Relaxed structures from a DFT study of an adlayer of SiCl on Si-terminated C54-TiSi2(111)

They can include metastable forms and reference structures, such as a clean host or a free molecule. Learned potentials proposed many of the starting structures, and made any amorphous part.

A slab (ClSi49Ti24), relaxed in rev-vdW-DF2 with the first 30 atoms held:
74
Lattice="11.8869 0 0 -3.2621 11.4608 0 0 0 25" pbc="T T F"
Si 0.07 2.651 6
Si 6.014 2.651 6
Si 2.945 6.471 6
Si 8.889 6.471 6
Si -0.123 10.292 6
Si 5.82 10.292 6
Si 3.042 1.896 6.934
Si 8.986 1.896 6.934
Si -0.026 5.716 6.934
Si 5.917 5.716 6.934
Si 2.849 9.536 6.934
Si 8.792 9.536 6.934
Ti 5.072 0.384 7.256
Ti 11.016 0.384 7.256
Ti 2.004 4.204 7.256
Ti 7.947 4.204 7.256
Ti -1.065 8.024 7.256
Ti 4.879 8.024 7.256
Ti -0.968 3.448 8.19
Ti 4.975 3.448 8.19
Ti 1.907 7.269 8.19
Ti 7.85 7.269 8.19
Ti -1.162 11.089 8.19
Ti 4.782 11.089 8.19
Si 1.062 1.936 8.512
Si 7.005 1.936 8.512
Si 3.937 5.757 8.512
Si 9.88 5.757 8.512
Si 0.868 9.577 8.512
Si 6.812 9.577 8.512
Si 3.984 1.209 9.449
Si -2.108 8.847 9.444
Si 9.937 1.211 9.467
Si 0.93 5.017 9.459
Si 6.864 5.028 9.454
Si 3.8 8.852 9.463
Si 2.919 3.454 9.736
Si 8.867 3.456 9.732
Si -0.133 7.262 9.735
Si 5.782 7.285 9.715
Si 2.713 11.102 9.714
Si 8.673 11.07 9.731
Si -0.071 2.664 10.541
Si 5.863 2.705 10.539
Si 8.794 6.511 10.533
Si -0.236 10.337 10.545
Si 2.805 6.521 10.55
Si 5.72 10.362 10.637
Ti 1.997 1.17 11.135
Ti 7.896 1.209 11.08
Ti -1.067 4.998 11.128
Ti 4.853 5.009 11.128
Ti 7.783 8.809 11.085
Ti 1.807 8.833 11.164
Ti 4.912 0.436 11.88
Ti 10.879 0.409 11.896
Ti 1.845 4.255 11.9
Ti 7.818 4.262 11.889
Ti -1.19 8.078 11.889
Ti 4.763 8.051 11.928
Si 6.732 6.536 12.166
Si 3.785 10.442 12.187
Si 3.805 2.744 12.258
Si 9.722 2.73 12.309
Si 0.762 6.567 12.267
Si -2.324 10.347 12.291
Si 0.188 2.605 12.901
Si 6.137 2.633 12.9
Si 3.087 6.412 12.915
Si 9.051 6.415 12.9
Si 0.011 10.239 12.904
Si 6.382 9.751 13.031
Si 8.741 0.445 13.381
Cl 8.398 0.974 15.367

A slab (ClSi49Ti24), relaxed in rev-vdW-DF2 with the first 30 atoms held:
74
Lattice="11.8869 0 0 -3.2621 11.4608 0 0 0 25" pbc="T T F"
Si 0.07 2.651 6
Si 6.014 2.651 6
Si 2.945 6.471 6
Si 8.889 6.471 6
Si -0.123 10.292 6
Si 5.82 10.292 6
Si 3.042 1.896 6.934
Si 8.986 1.896 6.934
Si -0.026 5.716 6.934
Si 5.917 5.716 6.934
Si 2.849 9.536 6.934
Si 8.792 9.536 6.934
Ti 5.072 0.384 7.256
Ti 11.016 0.384 7.256
Ti 2.004 4.204 7.256
Ti 7.947 4.204 7.256
Ti -1.065 8.024 7.256
Ti 4.879 8.024 7.256
Ti -0.968 3.448 8.19
Ti 4.975 3.448 8.19
Ti 1.907 7.269 8.19
Ti 7.85 7.269 8.19
Ti -1.162 11.089 8.19
Ti 4.782 11.089 8.19
Si 1.062 1.936 8.512
Si 7.005 1.936 8.512
Si 3.937 5.757 8.512
Si 9.88 5.757 8.512
Si 0.868 9.577 8.512
Si 6.812 9.577 8.512
Si 0.955 5.027 9.445
Si 4.007 1.203 9.461
Si 9.928 1.193 9.451
Si 6.878 5.021 9.46
Si -2.142 8.849 9.45
Si 3.813 8.837 9.469
Si 8.853 3.443 9.706
Si -0.157 7.26 9.74
Si 5.805 7.262 9.734
Si 2.734 11.08 9.736
Si 8.676 11.102 9.723
Si 2.936 3.445 9.757
Si 5.897 2.696 10.533
Si 2.807 6.495 10.528
Si -0.243 10.331 10.54
Si 5.682 10.35 10.541
Si -0.031 2.692 10.59
Si 8.789 6.556 10.668
Ti -1.093 4.973 10.933
Ti 1.999 1.181 11.147
Ti 7.939 1.197 11.146
Ti 4.88 4.996 11.147
Ti 1.803 8.825 11.135
Ti 7.72 8.853 11.079
Ti 4.943 0.432 11.897
Ti 10.888 0.435 11.894
Ti 1.816 4.227 11.928
Ti 7.847 4.229 11.896
Ti -1.214 8.079 11.912
Ti 4.78 8.059 11.911
Si 9.967 2.772 12.197
Si 6.832 6.568 12.2
Si -2.313 10.368 12.223
Si 3.802 2.723 12.288
Si 3.647 10.38 12.253
Si 0.68 6.521 12.385
Si 6.137 2.611 12.891
Si 3.095 6.398 12.861
Si 5.984 10.235 12.904
Si 0.007 10.259 12.905
Si 9.444 6.09 13.047
Si 0.472 2.261 13.227
Si -0.395 4.547 13.494
Cl 0.959 1.599 15.179

A slab (ClSi49Ti24), relaxed in rev-vdW-DF2 with the first 30 atoms held:
74
Lattice="11.8869 0 0 -3.2621 11.4608 0 0 0 25" pbc="T T F"
Si 0.07 2.651 6
Si 6.014 2.651 6
Si 2.945 6.471 6
Si 8.889 6.471 6
Si -0.123 10.292 6
Si 5.82 10.292 6
Si 3.042 1.896 6.934
Si 8.986 1.896 6.934
Si -0.026 5.716 6.934
Si 5.917 5.716 6.934
Si 2.849 9.536 6.934
Si 8.792 9.536 6.934
Ti 5.072 0.384 7.256
Ti 11.016 0.384 7.256
Ti 2.004 4.204 7.256
Ti 7.947 4.204 7.256
Ti -1.065 8.024 7.256
Ti 4.879 8.024 7.256
Ti -0.968 3.448 8.19
Ti 4.975 3.448 8.19
Ti 1.907 7.269 8.19
Ti 7.85 7.269 8.19
Ti -1.162 11.089 8.19
Ti 4.782 11.089 8.19
Si 1.062 1.936 8.512
Si 7.005 1.936 8.512
Si 3.937 5.757 8.512
Si 9.88 5.757 8.512
Si 0.868 9.577 8.512
Si 6.812 9.577 8.512
Si -2.142 8.844 9.449
Si 3.821 8.841 9.446
Si 4.005 1.201 9.452
Si 9.941 1.22 9.455
Si 0.927 5.024 9.454
Si 6.869 5.019 9.454
Si 2.924 3.443 9.731
Si 8.867 3.458 9.714
Si 5.784 7.246 9.717
Si -0.147 7.268 9.722
Si 2.736 11.081 9.732
Si 8.659 11.097 9.722
Si 5.89 2.691 10.527
Si 2.828 6.489 10.536
Si 8.761 6.506 10.535
Si 5.689 10.351 10.537
Si -0.054 2.72 10.638
Si -0.185 10.308 10.709
Ti 1.996 1.185 11.053
Ti 7.939 1.189 11.137
Ti -1.091 5.029 11.084
Ti 4.874 4.989 11.127
Ti 1.855 8.784 11.095
Ti 7.699 8.785 11.052
Ti 4.942 0.423 11.903
Ti 10.892 0.432 11.935
Ti 1.858 4.245 11.899
Ti 7.842 4.241 11.892
Ti -1.181 8.075 11.893
Ti 4.757 8.061 11.892
Si 9.889 2.767 12.245
Si 6.716 6.542 12.248
Si -2.381 10.28 12.165
Si 3.789 2.722 12.284
Si 0.768 6.571 12.256
Si 3.632 10.36 12.277
Si 6.135 2.605 12.875
Si 3.097 6.404 12.892
Si 9.056 6.434 12.895
Si 5.976 10.207 12.895
Si 0.366 2.514 13.088
Si -0.306 11.051 13.224
Si 0.814 0.364 13.963
Cl -3.032 11.249 15.899

A slab (ClSi49Ti24), relaxed in rev-vdW-DF2 with the first 30 atoms held:
74
Lattice="11.8869 0 0 -3.2621 11.4608 0 0 0 25" pbc="T T F"
Si 0.07 2.651 6
Si 6.014 2.651 6
Si 2.945 6.471 6
Si 8.889 6.471 6
Si -0.123 10.292 6
Si 5.82 10.292 6
Si 3.042 1.896 6.934
Si 8.986 1.896 6.934
Si -0.026 5.716 6.934
Si 5.917 5.716 6.934
Si 2.849 9.536 6.934
Si 8.792 9.536 6.934
Ti 5.072 0.384 7.256
Ti 11.016 0.384 7.256
Ti 2.004 4.204 7.256
Ti 7.947 4.204 7.256
Ti -1.065 8.024 7.256
Ti 4.879 8.024 7.256
Ti -0.968 3.448 8.19
Ti 4.975 3.448 8.19
Ti 1.907 7.269 8.19
Ti 7.85 7.269 8.19
Ti -1.162 11.089 8.19
Ti 4.782 11.089 8.19
Si 1.062 1.936 8.512
Si 7.005 1.936 8.512
Si 3.937 5.757 8.512
Si 9.88 5.757 8.512
Si 0.868 9.577 8.512
Si 6.812 9.577 8.512
Si 4.008 1.211 9.472
Si 9.941 1.221 9.458
Si 0.932 5.032 9.456
Si 6.866 5.024 9.453
Si -2.142 8.846 9.454
Si 3.811 8.849 9.453
Si 2.933 3.444 9.745
Si 8.86 3.457 9.714
Si -0.145 7.271 9.727
Si 5.775 7.252 9.713
Si 2.74 11.087 9.727
Si 8.655 11.109 9.739
Si 5.889 2.702 10.532
Si 2.82 6.513 10.539
Si 8.766 6.508 10.535
Si 5.683 10.351 10.545
Si -0.026 2.709 10.621
Si -0.21 10.332 10.559
Ti 7.683 8.777 11.042
Ti 7.931 1.189 11.124
Ti -1.087 5.026 11.094
Ti 4.867 5 11.13
Ti 1.822 8.815 11.127
Ti 2.021 1.175 11.198
Ti 4.974 0.448 11.884
Ti 1.877 4.291 11.881
Ti 7.832 4.255 11.887
Ti -1.183 8.078 11.897
Ti 4.752 8.074 11.888
Ti 10.874 0.439 11.959
Si 9.829 2.761 12.216
Si 6.711 6.551 12.243
Si -2.467 10.214 12.21
Si 3.816 2.756 12.294
Si 0.758 6.572 12.26
Si 3.641 10.379 12.269
Si 6.151 2.612 12.885
Si 3.094 6.433 12.898
Si 9.057 6.416 12.895
Si 5.99 10.187 12.906
Si -0.162 10.483 12.947
Si 0.282 2.659 13.04
Si 1.033 0.515 13.677
Cl 1.253 0.346 15.752

A slab (ClSi49Ti24), relaxed in rev-vdW-DF2 with the first 30 atoms held:
74
Lattice="11.8869 0 0 -3.2621 11.4608 0 0 0 25" pbc="T T F"
Si 0.07 2.651 6
Si 6.014 2.651 6
Si 2.945 6.471 6
Si 8.889 6.471 6
Si -0.123 10.292 6
Si 5.82 10.292 6
Si 3.042 1.896 6.934
Si 8.986 1.896 6.934
Si -0.026 5.716 6.934
Si 5.917 5.716 6.934
Si 2.849 9.536 6.934
Si 8.792 9.536 6.934
Ti 5.072 0.384 7.256
Ti 11.016 0.384 7.256
Ti 2.004 4.204 7.256
Ti 7.947 4.204 7.256
Ti -1.065 8.024 7.256
Ti 4.879 8.024 7.256
Ti -0.968 3.448 8.19
Ti 4.975 3.448 8.19
Ti 1.907 7.269 8.19
Ti 7.85 7.269 8.19
Ti -1.162 11.089 8.19
Ti 4.782 11.089 8.19
Si 1.062 1.936 8.512
Si 7.005 1.936 8.512
Si 3.937 5.757 8.512
Si 9.88 5.757 8.512
Si 0.868 9.577 8.512
Si 6.812 9.577 8.512
Si 4 1.206 9.459
Si 9.937 1.206 9.458
Si 0.927 5.033 9.454
Si 6.874 5.021 9.465
Si -2.148 8.843 9.459
Si 3.824 8.847 9.454
Si 8.861 3.452 9.732
Si -0.149 7.283 9.726
Si 5.806 7.265 9.737
Si 2.74 11.079 9.741
Si 8.67 11.093 9.726
Si 2.921 3.447 9.752
Si 5.869 2.665 10.512
Si 2.836 6.515 10.536
Si 8.755 6.53 10.541
Si 5.712 10.342 10.54
Si -0.062 2.72 10.553
Si -0.236 10.351 10.603
Ti 1.961 1.187 11.011
Ti 7.937 1.174 11.146
Ti -1.087 5.02 11.122
Ti 4.87 4.997 11.138
Ti 1.81 8.817 11.111
Ti 7.757 8.846 11.162
Ti 4.904 0.404 11.905
Ti 10.892 0.43 11.893
Ti 1.859 4.275 11.899
Ti 7.802 4.256 11.904
Ti -1.187 8.091 11.904
Ti 4.748 8.081 11.891
Si 9.778 2.741 12.23
Si 0.76 6.563 12.209
Si 6.701 6.574 12.265
Si 3.605 10.354 12.276
Si -2.083 10.463 12.259
Si 3.667 2.661 12.486
Si 6.079 2.626 12.844
Si 0.252 2.583 12.917
Si 3.079 6.445 12.904
Si 9.035 6.427 12.901
Si 5.941 10.253 12.899
Si 0.413 9.84 13.207
Si 2.76 0.586 13.563
Cl 0.978 9.152 15.132

A slab (Cl4Si52Ti24), relaxed in rev-vdW-DF2 with the first 30 atoms held:
80
Lattice="11.8869 0 0 -3.2621 11.4608 0 0 0 25" pbc="T T F"
Si 0.07 2.651 6
Si 6.014 2.651 6
Si 2.945 6.471 6
Si 8.889 6.471 6
Si -0.123 10.292 6
Si 5.82 10.292 6
Si 3.042 1.896 6.934
Si 8.986 1.896 6.934
Si -0.026 5.716 6.934
Si 5.917 5.716 6.934
Si 2.849 9.536 6.934
Si 8.792 9.536 6.934
Ti 5.072 0.384 7.256
Ti 11.016 0.384 7.256
Ti 2.004 4.204 7.256
Ti 7.947 4.204 7.256
Ti -1.065 8.024 7.256
Ti 4.879 8.024 7.256
Ti -0.968 3.448 8.19
Ti 4.975 3.448 8.19
Ti 1.907 7.269 8.19
Ti 7.85 7.269 8.19
Ti -1.162 11.089 8.19
Ti 4.782 11.089 8.19
Si 1.062 1.936 8.512
Si 7.005 1.936 8.512
Si 3.937 5.757 8.512
Si 9.88 5.757 8.512
Si 0.868 9.577 8.512
Si 6.812 9.577 8.512
Si 4.016 1.219 9.428
Si 0.931 5.004 9.417
Si -2.127 8.857 9.444
Si 9.953 1.196 9.48
Si 6.874 5.009 9.46
Si 3.801 8.819 9.461
Si 2.909 3.457 9.742
Si -0.149 7.278 9.707
Si 5.805 7.263 9.7
Si 2.695 11.056 9.695
Si 8.884 3.443 9.765
Si 8.679 11.097 9.773
Si 2.766 6.494 10.542
Si 8.782 6.518 10.543
Si -0.234 10.343 10.529
Si -0.098 2.633 10.582
Si 5.915 2.755 10.647
Si 5.735 10.335 10.623
Ti 7.854 1.114 10.983
Ti -1.047 5.067 10.976
Ti 2.054 1.189 11.104
Ti 4.811 5.022 11.066
Ti 1.773 8.796 11.095
Ti 7.774 8.822 11.113
Ti 5.037 0.399 11.935
Ti 1.72 4.163 11.914
Ti 4.778 7.965 11.881
Ti -1.2 8.112 11.879
Ti 10.786 0.466 11.966
Ti 7.981 4.183 12.005
Si 3.989 2.802 12.215
Si 6.751 6.454 12.202
Si 3.699 10.23 12.191
Si 0.717 6.55 12.259
Si -2.349 10.412 12.279
Si 10.848 3.296 12.741
Si 3.037 6.382 12.903
Si 9.12 6.416 12.914
Si -0.009 10.31 12.895
Si 6.202 9.732 12.994
Si 8.983 1.984 13.127
Si 6.568 2.143 13.13
Si 0.793 1.901 13.241
Si 5.68 4.302 13.333
Si 6.58 0.046 14.241
Si 8.977 0.081 14.443
Cl 1.317 1.613 15.248
Cl 5.372 4.844 15.319
Cl 2.433 10.898 16.029
Cl 6.474 11.44 16.37

A slab (Cl4Si52Ti24), relaxed in rev-vdW-DF2 with the first 30 atoms held:
80
Lattice="11.8869 0 0 -3.2621 11.4608 0 0 0 25" pbc="T T F"
Si 0.07 2.651 6
Si 6.014 2.651 6
Si 2.945 6.471 6
Si 8.889 6.471 6
Si -0.123 10.292 6
Si 5.82 10.292 6
Si 3.042 1.896 6.934
Si 8.986 1.896 6.934
Si -0.026 5.716 6.934
Si 5.917 5.716 6.934
Si 2.849 9.536 6.934
Si 8.792 9.536 6.934
Ti 5.072 0.384 7.256
Ti 11.016 0.384 7.256
Ti 2.004 4.204 7.256
Ti 7.947 4.204 7.256
Ti -1.065 8.024 7.256
Ti 4.879 8.024 7.256
Ti -0.968 3.448 8.19
Ti 4.975 3.448 8.19
Ti 1.907 7.269 8.19
Ti 7.85 7.269 8.19
Ti -1.162 11.089 8.19
Ti 4.782 11.089 8.19
Si 1.062 1.936 8.512
Si 7.005 1.936 8.512
Si 3.937 5.757 8.512
Si 9.88 5.757 8.512
Si 0.868 9.577 8.512
Si 6.812 9.577 8.512
Si 4.028 1.217 9.448
Si 9.938 1.202 9.441
Si 0.93 5.008 9.442
Si 6.859 5.034 9.447
Si -2.117 8.847 9.437
Si 3.8 8.825 9.454
Si 2.928 3.44 9.724
Si 8.853 3.467 9.726
Si -0.141 7.255 9.736
Si 5.795 7.277 9.689
Si 2.721 11.078 9.714
Si 8.672 11.084 9.725
Si 2.787 6.467 10.52
Si -0.225 10.334 10.536
Si -0.038 2.665 10.627
Si 5.904 2.725 10.635
Si 8.791 6.526 10.603
Si 5.722 10.355 10.612
Ti 7.94 1.187 11.041
Ti -1.07 4.991 11.017
Ti 2.032 1.173 11.106
Ti 4.847 5.015 11.096
Ti 1.792 8.788 11.114
Ti 7.765 8.828 11.052
Ti 5.024 0.415 11.934
Ti 10.859 0.392 11.903
Ti 1.852 4.176 11.921
Ti 4.788 8 11.891
Ti -1.179 8.072 11.889
Ti 7.851 4.214 11.952
Si 6.826 6.528 12.176
Si -2.295 10.345 12.232
Si 3.701 10.288 12.177
Si 3.938 2.728 12.259
Si 9.869 2.707 12.276
Si 0.658 6.491 12.441
Si 3.06 6.433 12.862
Si 0.042 10.257 12.9
Si 9.166 6.359 13.027
Si 6.25 9.791 12.963
Si 6.256 2.542 13.088
Si 0.692 2.007 13.218
Si -0.187 4.272 13.449
Si 9.124 0.533 13.845
Si 6.766 0.408 14.003
Si 9.477 4.281 14.114
Cl 1.465 1.521 15.12
Cl 9.856 0.771 15.784
Cl 2.895 11.272 15.909
Cl 8.88 4.148 16.106

A slab (Cl4Si52Ti24), relaxed in rev-vdW-DF2 with the first 30 atoms held:
80
Lattice="11.8869 0 0 -3.2621 11.4608 0 0 0 25" pbc="T T F"
Si 0.07 2.651 6
Si 6.014 2.651 6
Si 2.945 6.471 6
Si 8.889 6.471 6
Si -0.123 10.292 6
Si 5.82 10.292 6
Si 3.042 1.896 6.934
Si 8.986 1.896 6.934
Si -0.026 5.716 6.934
Si 5.917 5.716 6.934
Si 2.849 9.536 6.934
Si 8.792 9.536 6.934
Ti 5.072 0.384 7.256
Ti 11.016 0.384 7.256
Ti 2.004 4.204 7.256
Ti 7.947 4.204 7.256
Ti -1.065 8.024 7.256
Ti 4.879 8.024 7.256
Ti -0.968 3.448 8.19
Ti 4.975 3.448 8.19
Ti 1.907 7.269 8.19
Ti 7.85 7.269 8.19
Ti -1.162 11.089 8.19
Ti 4.782 11.089 8.19
Si 1.062 1.936 8.512
Si 7.005 1.936 8.512
Si 3.937 5.757 8.512
Si 9.88 5.757 8.512
Si 0.868 9.577 8.512
Si 6.812 9.577 8.512
Si 4.007 1.224 9.44
Si 9.95 1.224 9.44
Si -2.127 8.84 9.444
Si 3.817 8.84 9.444
Si 0.917 5.017 9.451
Si 6.861 5.017 9.451
Si 2.915 3.451 9.708
Si 8.859 3.451 9.708
Si -0.147 7.263 9.708
Si 5.796 7.263 9.708
Si 2.72 11.094 9.722
Si 8.663 11.095 9.722
Si 2.819 6.493 10.542
Si 8.763 6.493 10.542
Si -0.057 2.694 10.625
Si 5.886 2.694 10.625
Si -0.193 10.374 10.605
Si 5.75 10.374 10.605
Ti 2.002 1.195 11.053
Ti 7.945 1.195 11.052
Ti -1.089 5.012 11.098
Ti 4.854 5.012 11.098
Ti 1.811 8.798 11.095
Ti 7.755 8.798 11.095
Ti 1.887 4.218 11.88
Ti 7.831 4.218 11.88
Ti -1.154 8.022 11.906
Ti 4.789 8.022 11.906
Ti 4.974 0.397 11.95
Ti 10.918 0.397 11.95
Si 0.808 6.512 12.209
Si 6.751 6.512 12.209
Si -2.25 10.288 12.154
Si 3.694 10.288 12.154
Si 3.889 2.737 12.282
Si 9.833 2.736 12.283
Si 3.124 6.403 12.917
Si 9.067 6.404 12.917
Si 0.239 9.907 12.98
Si 6.183 9.907 12.98
Si 0.316 2.566 13.079
Si 6.26 2.566 13.079
Si 3.147 0.8 13.777
Si 9.091 0.8 13.777
Si 0.818 0.399 13.965
Si 6.761 0.399 13.965
Cl 3.654 1.549 15.67
Cl 9.598 1.545 15.671
Cl -2.748 10.921 15.816
Cl 3.194 10.922 15.816

A slab (Cl6Si54Ti24), relaxed in rev-vdW-DF2 with the first 30 atoms held:
84
Lattice="11.8869 0 0 -3.2621 11.4608 0 0 0 25" pbc="T T F"
Si 0.07 2.651 6
Si 6.014 2.651 6
Si 2.945 6.471 6
Si 8.889 6.471 6
Si -0.123 10.292 6
Si 5.82 10.292 6
Si 3.042 1.896 6.934
Si 8.986 1.896 6.934
Si -0.026 5.716 6.934
Si 5.917 5.716 6.934
Si 2.849 9.536 6.934
Si 8.792 9.536 6.934
Ti 5.072 0.384 7.256
Ti 11.016 0.384 7.256
Ti 2.004 4.204 7.256
Ti 7.947 4.204 7.256
Ti -1.065 8.024 7.256
Ti 4.879 8.024 7.256
Ti -0.968 3.448 8.19
Ti 4.975 3.448 8.19
Ti 1.907 7.269 8.19
Ti 7.85 7.269 8.19
Ti -1.162 11.089 8.19
Ti 4.782 11.089 8.19
Si 1.062 1.936 8.512
Si 7.005 1.936 8.512
Si 3.937 5.757 8.512
Si 9.88 5.757 8.512
Si 0.868 9.577 8.512
Si 6.812 9.577 8.512
Si 9.926 1.198 9.442
Si 0.918 5.022 9.444
Si 6.88 5.012 9.43
Si 3.836 8.844 9.418
Si -2.107 8.852 9.421
Si 3.97 1.193 9.457
Si 8.867 3.437 9.734
Si 2.917 3.455 9.708
Si 5.778 7.248 9.693
Si -0.171 7.273 9.717
Si 2.733 11.083 9.716
Si 8.664 11.08 9.716
Si 8.781 6.499 10.54
Si -0.091 2.664 10.551
Si 5.909 2.671 10.585
Si 5.688 10.312 10.621
Si 2.914 6.51 10.701
Si -0.253 10.318 10.68
Ti 7.727 8.767 10.903
Ti 4.917 4.992 11.035
Ti 1.814 8.795 10.981
Ti 1.969 1.19 11.114
Ti -1.111 4.983 11.113
Ti 7.974 1.167 11.189
Ti 4.939 0.423 11.865
Ti 10.821 0.385 11.864
Ti 1.975 4.244 11.922
Ti 7.796 4.2 11.903
Ti 4.856 8.108 11.893
Ti -1.104 8.091 12.002
Si 0.788 6.461 12.097
Si 3.86 2.691 12.232
Si 3.623 10.296 12.214
Si 9.79 2.726 12.304
Si 6.707 6.516 12.259
Si -2.308 10.356 12.288
Si 0.243 2.63 12.911
Si 9.087 6.304 12.913
Si 6.339 2.294 12.984
Si 3.03 6.746 13.221
Si 7.041 9.51 13.22
Si 0.902 9.769 13.183
Si 2.764 0.194 13.361
Si 5.447 11.207 13.441
Si 5.969 4.537 13.813
Si 3.601 4.475 13.973
Si 9.049 8.559 13.965
Si 0.855 7.681 14.116
Cl 2.427 0.749 15.333
Cl 8.342 0.478 15.363
Cl 6.794 5.075 15.66
Cl 3.146 4.152 15.988
Cl 0.511 6.908 16.016
Cl 9.417 8.658 16.011

A slab (Cl6Si54Ti24), relaxed in rev-vdW-DF2 with the first 30 atoms held:
84
Lattice="11.8869 0 0 -3.2621 11.4608 0 0 0 25" pbc="T T F"
Si 0.07 2.651 6
Si 6.014 2.651 6
Si 2.945 6.471 6
Si 8.889 6.471 6
Si -0.123 10.292 6
Si 5.82 10.292 6
Si 3.042 1.896 6.934
Si 8.986 1.896 6.934
Si -0.026 5.716 6.934
Si 5.917 5.716 6.934
Si 2.849 9.536 6.934
Si 8.792 9.536 6.934
Ti 5.072 0.384 7.256
Ti 11.016 0.384 7.256
Ti 2.004 4.204 7.256
Ti 7.947 4.204 7.256
Ti -1.065 8.024 7.256
Ti 4.879 8.024 7.256
Ti -0.968 3.448 8.19
Ti 4.975 3.448 8.19
Ti 1.907 7.269 8.19
Ti 7.85 7.269 8.19
Ti -1.162 11.089 8.19
Ti 4.782 11.089 8.19
Si 1.062 1.936 8.512
Si 7.005 1.936 8.512
Si 3.937 5.757 8.512
Si 9.88 5.757 8.512
Si 0.868 9.577 8.512
Si 6.812 9.577 8.512
Si 3.996 1.19 9.447
Si 9.973 1.213 9.433
Si 0.934 5.007 9.427
Si 6.887 5.002 9.439
Si -2.137 8.809 9.435
Si 3.829 8.852 9.434
Si 2.915 3.444 9.719
Si 8.88 3.447 9.722
Si -0.137 7.261 9.702
Si 5.79 7.25 9.706
Si 2.731 11.09 9.699
Si 8.67 11.075 9.706
Si -0.035 2.698 10.644
Si 5.903 2.656 10.614
Si 2.806 6.516 10.605
Si 5.692 10.347 10.613
Si -0.243 10.344 10.666
Si 8.809 6.455 10.822
Ti 7.975 1.215 11.03
Ti 4.844 4.971 11.008
Ti 1.822 8.835 11.046
Ti 7.718 8.806 10.988
Ti 2.011 1.192 11.075
Ti -1.022 4.988 11.065
Ti 4.982 0.355 11.892
Ti 10.942 0.381 11.929
Ti 1.901 4.144 11.948
Ti 7.814 4.142 11.928
Ti -1.166 7.988 11.888
Ti 4.792 8.027 11.915
Si 6.715 6.432 12.187
Si -2.305 10.224 12.159
Si 3.971 2.674 12.294
Si 9.923 2.743 12.265
Si 0.949 6.519 12.259
Si 3.826 10.404 12.252
Si 3.518 5.968 13.012
Si 0.45 9.666 12.992
Si 0.335 2.462 13.116
Si 6.204 10.088 13.055
Si 6.671 1.958 13.18
Si 8.753 7.606 13.313
Si 2.641 8.169 13.33
Si 5.709 4.213 13.384
Si 3.189 0.402 13.785
Si 0.823 0.302 13.985
Si 6.54 7.952 14.018
Si 3.533 4.071 14.312
Cl 7.445 1.523 15.095
Cl 2.347 8.637 15.344
Cl 3.917 0.803 15.701
Cl 6.002 7.321 15.942
Cl -2.976 11.105 15.896
Cl 2.897 4.069 16.285

A slab (Cl6Si54Ti24), relaxed in rev-vdW-DF2 with the first 30 atoms held:
84
Lattice="11.8869 0 0 -3.2621 11.4608 0 0 0 25" pbc="T T F"
Si 0.07 2.651 6
Si 6.014 2.651 6
Si 2.945 6.471 6
Si 8.889 6.471 6
Si -0.123 10.292 6
Si 5.82 10.292 6
Si 3.042 1.896 6.934
Si 8.986 1.896 6.934
Si -0.026 5.716 6.934
Si 5.917 5.716 6.934
Si 2.849 9.536 6.934
Si 8.792 9.536 6.934
Ti 5.072 0.384 7.256
Ti 11.016 0.384 7.256
Ti 2.004 4.204 7.256
Ti 7.947 4.204 7.256
Ti -1.065 8.024 7.256
Ti 4.879 8.024 7.256
Ti -0.968 3.448 8.19
Ti 4.975 3.448 8.19
Ti 1.907 7.269 8.19
Ti 7.85 7.269 8.19
Ti -1.162 11.089 8.19
Ti 4.782 11.089 8.19
Si 1.062 1.936 8.512
Si 7.005 1.936 8.512
Si 3.937 5.757 8.512
Si 9.88 5.757 8.512
Si 0.868 9.577 8.512
Si 6.812 9.577 8.512
Si 4.005 1.216 9.445
Si 9.949 1.216 9.445
Si 0.909 5.015 9.449
Si 6.853 5.015 9.449
Si -2.122 8.847 9.438
Si 3.822 8.847 9.438
Si 2.924 3.462 9.723
Si 8.867 3.462 9.723
Si -0.148 7.262 9.696
Si 5.795 7.262 9.696
Si 2.71 11.09 9.731
Si 8.653 11.09 9.731
Si 2.795 6.479 10.542
Si 8.739 6.478 10.542
Si -0.032 2.706 10.644
Si 5.911 2.706 10.644
Si -0.226 10.346 10.607
Si 5.717 10.346 10.607
Ti -1.095 5.025 11.079
Ti 4.848 5.025 11.079
Ti 1.809 8.811 11.058
Ti 7.753 8.811 11.057
Ti 2.042 1.218 11.173
Ti 7.986 1.218 11.172
Ti 1.86 4.208 11.893
Ti 7.804 4.208 11.893
Ti -1.173 8.037 11.861
Ti 4.77 8.038 11.861
Ti 4.908 0.333 11.956
Ti 10.852 0.333 11.956
Si 4.024 2.784 12.216
Si 9.968 2.784 12.216
Si 0.759 6.535 12.237
Si 6.702 6.535 12.236
Si -2.247 10.295 12.188
Si 3.697 10.296 12.189
Si 3.086 6.453 12.911
Si 9.029 6.453 12.911
Si 0.265 9.789 13
Si 6.21 9.789 13
Si 0.609 2.07 13.139
Si 6.551 2.07 13.139
Si -0.308 4.219 13.4
Si 5.635 4.219 13.4
Si 2.745 0.602 13.695
Si 8.688 0.6 13.694
Si -2.733 11.446 14.236
Si 3.211 11.447 14.238
Cl -0.611 4.889 15.339
Cl 5.334 4.888 15.34
Cl 3.482 1.648 15.388
Cl 9.425 1.648 15.386
Cl 2.649 10.497 16.003
Cl 8.591 10.499 16.003
